Relaxed structures: amorphous Fe53Ni32Zr15

A learned potential made each cell by melting and quenching, and DFT then relaxed it at 0 K.

A cell of the glass, with its volume free (Fe53Ni32Zr15), relaxed in r2SCAN:
100
Lattice="10.9503 0 0 0 10.9503 0 0 0 10.9503" pbc="T T T"
Fe 9.805 7.973 0.108
Zr 1.229 9.631 0.053
Zr 2.626 2.273 0.505
Fe 8.004 6.311 0.485
Fe 1.636 5.004 0.58
Zr 3.684 7.243 0.63
Ni 3.847 9.796 0.59
Fe 9.284 10.238 0.839
Ni 0.449 0.89 1.013
Fe 5.296 2.909 1.141
Fe 5.834 5.626 1.245
Ni 0.821 7.374 1.214
Fe 10.726 3.213 1.282
Zr 6.623 8.85 1.331
Fe 7.145 0.882 1.623
Zr 7.822 3.64 1.808
Fe 3.723 4.68 1.933
Fe 4.709 0.529 2.061
Ni 2.451 0.053 2.28
Ni 9.536 1.345 2.302
Zr 10.151 5.614 2.256
Ni 9.105 8.162 2.437
Fe 2.242 8.741 2.673
Fe 10.923 10.025 2.682
Fe 1.482 3.892 2.792
Fe 2.1 6.27 2.826
Fe 7.425 6.35 2.89
Ni 4.49 9.205 2.992
Fe 8.441 10.404 3.143
Fe 0.973 1.489 3.249
Fe 3.44 2.496 3.175
Fe 4.856 6.813 3.295
Fe 5.725 2.191 3.516
Fe 5.686 4.57 3.645
Fe 0.314 7.739 3.688
Ni 10.211 3.14 3.772
Fe 6.188 10.694 3.867
Fe 7.944 1.803 4.004
Fe 3.225 4.836 4.332
Fe 7.265 8.55 4.307
Fe 8.367 4.473 4.377
Fe 9.136 6.835 4.617
Ni 9.614 9.17 4.718
Fe 10.079 0.77 4.79
Zr 3.495 0.199 4.923
Ni 1.046 9.852 4.871
Zr 0.468 5.344 5.039
Fe 1.877 2.845 5.092
Zr 2.72 7.679 5.185
Ni 5.158 8.282 5.205
Fe 6.848 6.316 5.313
Ni 4.229 2.998 5.638
Ni 6.038 1.394 5.681
Fe 8.077 10.884 5.724
Fe 6.475 3.836 5.954
Fe 4.697 5.772 6.008
Ni 1 0.916 6.139
Fe 8.522 2.619 6.085
Fe 0.01 7.774 6.233
Ni 10.819 3.136 6.27
Fe 5.931 10.08 6.448
Fe 8.771 5.369 6.591
Fe 2.582 4.817 6.683
Fe 8.555 7.934 6.846
Ni 10.085 9.994 6.87
Ni 3.929 8.997 7.169
Ni 4.274 0.758 7.419
Fe 6.225 7.755 7.376
Ni 1.87 6.955 7.587
Zr 1.514 9.851 7.695
Fe 6.446 5.509 7.823
Fe 4.613 3.991 7.886
Ni 7.856 10.023 7.944
Zr 9.931 1.481 8.048
Zr 2.264 2.404 7.961
Zr 6.639 1.484 8.116
Ni 8.049 3.721 8.215
Zr 10.894 4.924 8.157
Fe 4.13 6.591 8.482
Fe 10.421 7.786 8.64
Ni 2.36 4.863 9.113
Fe 8.445 6.182 9.056
Zr 5.487 9.434 9.31
Ni 3.039 8.615 9.371
Fe 9.853 10.057 9.371
Fe 3.328 0.211 9.53
Ni 0.916 0.858 9.62
Ni 4.65 2.443 9.636
Ni 7.946 8.402 9.708
Fe 1.391 7.012 9.881
Ni 0.474 3.226 9.98
Ni 6.031 6.844 9.991
Fe 6.589 4.451 10.111
Ni 7.627 10.838 10.238
Fe 9.062 3.951 10.311
Fe 4.232 4.694 10.437
Ni 7.16 2.252 10.5
Ni 10.471 5.754 10.591
Ni 5.407 0.598 10.806
Fe 9.401 1.543 10.832

A cell of the glass, with its volume free (Fe53Ni32Zr15), relaxed in r2SCAN:
100
Lattice="10.9356 0 0 0 10.9356 0 0 0 10.9356" pbc="T T T"
Fe 3.793 1.699 0.306
Ni 6.389 1.527 0.366
Fe 8.759 1.092 0.491
Zr 0.546 0.015 0.552
Zr 10.488 3.436 0.566
Zr 6.407 5.911 0.737
Zr 3.085 4.279 0.949
Ni 7.051 10.333 0.976
Fe 7.822 3.42 1.104
Fe 0.816 5.998 1.309
Fe 5.287 8.642 1.282
Ni 7.857 8.053 1.409
Ni 1.705 2.128 1.474
Ni 9.003 5.611 1.464
Fe 10.276 7.895 1.608
Zr 2.289 8.295 1.644
Ni 4.091 6.58 1.68
Fe 3.055 10.852 1.908
Fe 5.541 3.004 2.065
Fe 9.095 10.123 2.227
Fe 5.209 0.494 2.403
Fe 10.303 1.487 2.401
Zr 7.59 1.363 3.113
Fe 6.871 9.304 3.079
Fe 0.229 9.799 3.073
Fe 3.437 2.504 3.167
Fe 4.74 4.818 3.243
Ni 2.257 5.339 3.161
Ni 6.181 6.868 3.172
Ni 9.376 3.51 3.337
Fe 7.19 4.497 3.302
Fe 4.503 9.253 3.448
Fe 1.52 0.89 3.532
Fe 0.945 3.374 3.467
Fe 10.45 5.558 3.47
Fe 8.94 7.667 3.69
Fe 0.883 7.423 3.768
Fe 2.247 9.475 4.237
Ni 3.69 0.506 4.531
Zr 3.724 7.025 4.525
Fe 5.478 2.36 4.702
Fe 8.414 9.925 4.781
Fe 5.946 10.611 4.79
Zr 10.239 1.091 4.969
Ni 3.384 4.101 5.12
Fe 6.499 7.995 5.2
Ni 10.672 9.146 5.215
Fe 7.979 3.195 5.266
Fe 8.305 5.825 5.332
Fe 1.595 5.477 5.475
Fe 2.185 2.058 5.7
Fe 10.536 6.736 5.741
Zr 5.806 4.984 5.831
Fe 7.574 0.846 6.032
Zr 10.496 4.039 6.062
Fe 1.848 7.86 6.129
Fe 3.834 9.722 6.175
Fe 8.67 8.079 6.329
Fe 1.423 10.521 6.31
Ni 5.162 0.753 6.74
Ni 4.742 7.75 6.915
Fe 6.775 9.59 6.902
Ni 4.259 2.991 7.068
Ni 6.603 2.643 7.157
Fe 9.566 10.544 7.162
Ni 8.98 2.127 7.391
Fe 0.01 8.501 7.445
Fe 0.431 1.654 7.486
Fe 1.871 3.589 7.547
Fe 8.136 4.442 7.506
Zr 3.433 5.836 7.756
Ni 0.864 6.113 7.884
Ni 9.409 6.35 7.99
Fe 2.512 8.731 8.195
Zr 6.734 6.942 8.271
Zr 3.042 0.734 8.361
Ni 5.904 4.434 8.532
Ni 4.921 9.721 8.457
Ni 8.716 8.775 8.579
Ni 10.355 3.757 8.728
Ni 0.712 10.53 8.795
Zr 7.379 0.096 9.042
Ni 5.369 1.795 9.072
Fe 3.631 3.407 9.298
Fe 9.995 1.242 9.405
Fe 7.841 2.688 9.53
Fe 1.583 4.628 9.699
Ni 1.369 2.223 9.818
Fe 8.229 4.904 9.917
Fe 4.363 7.978 10
Zr 0.253 8.173 9.963
Ni 4.46 5.622 10.088
Ni 6.69 8.691 10.203
Fe 10.514 5.741 10.251
Ni 2.345 6.743 10.351
Ni 8.626 7.173 10.352
Fe 2.725 9.728 10.404
Ni 5.613 3.6 10.703
Fe 4.915 10.596 10.727
Ni 9.108 9.666 10.786

A cell of the glass, with its volume free (Fe53Ni32Zr15), relaxed in r2SCAN:
100
Lattice="10.9387 0 0 0 10.9387 0 0 0 10.9387" pbc="T T T"
Ni 1.674 5.539 0.018
Fe 3.519 1.828 0.1
Fe 6.137 8.292 0.218
Zr 4.254 6.128 0.298
Fe 8.1 1.337 0.808
Ni 2.837 10.35 0.816
Zr 8.366 6.723 1.109
Fe 1.855 7.736 1.074
Fe 0.355 9.882 1.123
Ni 6.472 5.029 1.26
Ni 5.562 0.049 1.441
Zr 1.271 3.3 1.464
Fe 3.859 3.882 1.58
Fe 4.18 8.524 1.663
Fe 8.758 9.873 1.695
Zr 6.152 2.654 1.937
Fe 10.237 1.046 1.994
Ni 0.055 5.899 1.968
Fe 1.733 0.716 2.403
Ni 10.374 8.159 2.352
Fe 3.837 1.645 2.518
Zr 9.145 3.603 2.501
Ni 5.981 6.996 2.456
Fe 2.44 5.827 2.592
Ni 1.989 9.086 2.873
Fe 7.742 0.681 3.058
Fe 4.664 5.323 3.338
Zr 6.378 9.244 3.299
Ni 3.867 10.304 3.258
Fe 6.957 4.954 3.61
Fe 2.652 3.533 3.767
Fe 0.492 2.234 3.898
Fe 0.539 4.78 3.956
Ni 3.991 7.699 3.951
Ni 5.594 0.806 4.058
Fe 1.045 7.254 4.088
Zr 9.179 6.55 4.236
Ni 8.792 9.311 4.21
Zr 0.19 10.242 4.168
Fe 4.892 3.169 4.351
Fe 9.342 1.255 4.526
Fe 7.372 2.648 4.692
Fe 6.241 6.939 5.001
Zr 2.86 1.032 5.135
Fe 9.8 3.633 5.3
Fe 2.566 8.953 5.342
Ni 4.816 9.703 5.429
Zr 2.907 5.647 5.54
Fe 7.274 10.836 5.65
Ni 7.857 4.777 5.796
Ni 10.488 8.151 5.773
Ni 1.361 3.4 5.894
Ni 5.464 4.819 5.907
Ni 0.151 1.401 6.155
Fe 5.702 1.839 6.233
Fe 0.297 5.699 6.254
Ni 9.701 10.368 6.348
Fe 8.079 8.472 6.378
Fe 4.447 7.463 6.573
Fe 3.745 3.201 6.737
Fe 8.584 1.574 6.841
Ni 1.194 10.258 6.851
Ni 1.494 7.713 7.036
Fe 9.088 6.261 7.095
Fe 4.293 0.287 7.233
Fe 6.637 6.463 7.369
Fe 6.054 9.259 7.381
Ni 3.353 9.153 7.849
Ni 1.994 4.486 7.91
Zr 10.173 3.525 8.012
Zr 6.889 3.645 8.013
Fe 6.566 0.671 8.134
Fe 10.088 8.251 8.147
Ni 10.526 0.631 8.32
Zr 2.044 1.581 8.278
Fe 4.551 5.114 8.275
Ni 8.472 10.209 8.352
Fe 4.655 2.259 8.722
Fe 0.335 6.042 8.743
Fe 2.676 6.692 8.786
Fe 5.075 7.578 8.94
Fe 7.522 8.101 9.011
Ni 8.431 1.682 9.256
Fe 8.932 6.104 9.414
Zr 1.212 9.417 9.479
Fe 0.939 3.404 9.815
Fe 6.596 5.851 9.807
Zr 4.665 10.465 9.847
Ni 3.169 3.957 9.918
Ni 3.397 8.385 10.321
Ni 6.218 1.598 10.37
Ni 5.445 3.827 10.409
Fe 9.821 0.142 10.495
Fe 9.311 8.809 10.493
Fe 7.396 10.335 10.491
Fe 7.97 3.82 10.656
Ni 1.098 1.002 10.825
Fe 10.888 7.214 10.784
Ni 10.04 2.487 10.895
Fe 10.226 4.815 10.897

A cell of the glass, with its volume free (Fe53Ni32Zr15), relaxed in r2SCAN:
100
Lattice="10.9496 0 0 0 10.9496 0 0 0 10.9496" pbc="T T T"
Fe 0.775 5.014 0.099
Fe 4.345 6.438 0.08
Zr 7.565 3.864 0.518
Zr 7.939 8.967 0.546
Ni 2.956 1.591 0.736
Ni 2.101 6.871 0.691
Ni 10.342 9.838 0.841
Fe 6.68 0.893 0.857
Fe 10.55 7.244 0.97
Fe 3.11 4.314 1.11
Fe 3.679 8.502 1.061
Zr 9.393 1.378 1.395
Ni 5.061 2.828 1.456
Fe 0.84 2.983 1.491
Fe 9.927 4.713 1.558
Fe 5.799 7.515 1.598
Ni 5.564 9.929 1.603
Fe 5.633 5.149 1.693
Fe 1.09 0.424 1.84
Fe 8.055 6.484 1.821
Ni 3.181 10.476 1.995
Fe 1.383 5.505 2.481
Ni 3.639 6.3 2.671
Fe 4.859 0.953 2.816
Fe 9.365 8.457 2.838
Ni 7.673 10.786 2.767
Ni 7.134 2.268 2.918
Zr 1.179 8.5 2.879
Fe 2.732 2.593 3.06
Ni 10.188 10.537 3.138
Fe 6.885 8.714 3.328
Ni 10.191 6.153 3.419
Fe 9.394 3.292 3.456
Fe 7.686 4.783 3.464
Fe 0.359 1.734 3.611
Fe 5.933 6.464 3.762
Zr 4.168 8.642 3.864
Zr 5.174 3.745 4.017
Fe 2.496 0.347 4.125
Ni 0.508 4.138 4.053
Ni 8.92 1.152 4.304
Fe 8.159 7.028 4.375
Fe 2.71 4.504 4.855
Ni 1.959 6.807 4.875
Fe 8.472 9.549 5.022
Zr 6.395 0.563 5.132
Fe 10.421 7.684 5.242
Ni 4.041 1.833 5.345
Ni 2.037 9.237 5.326
Ni 4.361 6.036 5.434
Ni 1.626 2.482 5.522
Fe 7.777 3.08 5.452
Fe 9.289 5.179 5.563
Zr 0.062 10.744 5.629
Fe 6.101 8.286 5.743
Fe 10.268 2.69 5.754
Ni 6.785 5.415 5.846
Ni 4.199 10.235 5.86
Fe 0.621 4.796 6.336
Fe 8.125 7.506 6.622
Ni 3.679 7.992 6.6
Fe 2.4 0.661 6.722
Fe 8.909 0.851 6.665
Fe 5.733 3.283 6.656
Ni 2.602 5.872 7.198
Ni 9.661 9.187 7.271
Fe 7.28 10.029 7.257
Zr 1.149 8.029 7.447
Ni 4.775 0.83 7.594
Zr 3.185 3.336 7.565
Fe 7.025 1.587 7.755
Fe 9.99 6.477 7.778
Fe 0.552 2.046 7.961
Zr 9.164 3.565 8.007
Zr 5.192 6.311 8.028
Ni 5.268 9.128 8.012
Fe 3.066 9.858 8.111
Fe 7.814 5.754 8.245
Ni 0.639 10.579 8.262
Ni 0.63 4.647 8.651
Ni 6.543 3.879 8.766
Fe 7.714 8.195 8.868
Fe 2.586 0.994 9.142
Zr 9.251 0.02 9.295
Fe 3.275 7.802 9.333
Fe 2.754 5.384 9.564
Ni 0.792 6.857 9.648
Ni 10.039 8.48 9.625
Ni 6.523 10.648 9.564
Zr 5.065 1.933 9.89
Ni 7.836 1.969 9.942
Fe 1.999 3.114 10.077
Fe 5.563 8.438 10.231
Fe 4.868 4.411 10.273
Fe 9.279 6.054 10.278
Fe 10.308 3.122 10.364
Fe 0.602 1.118 10.499
Fe 6.795 6.326 10.483
Zr 1.497 9.428 10.526
Fe 4.149 10.418 10.466
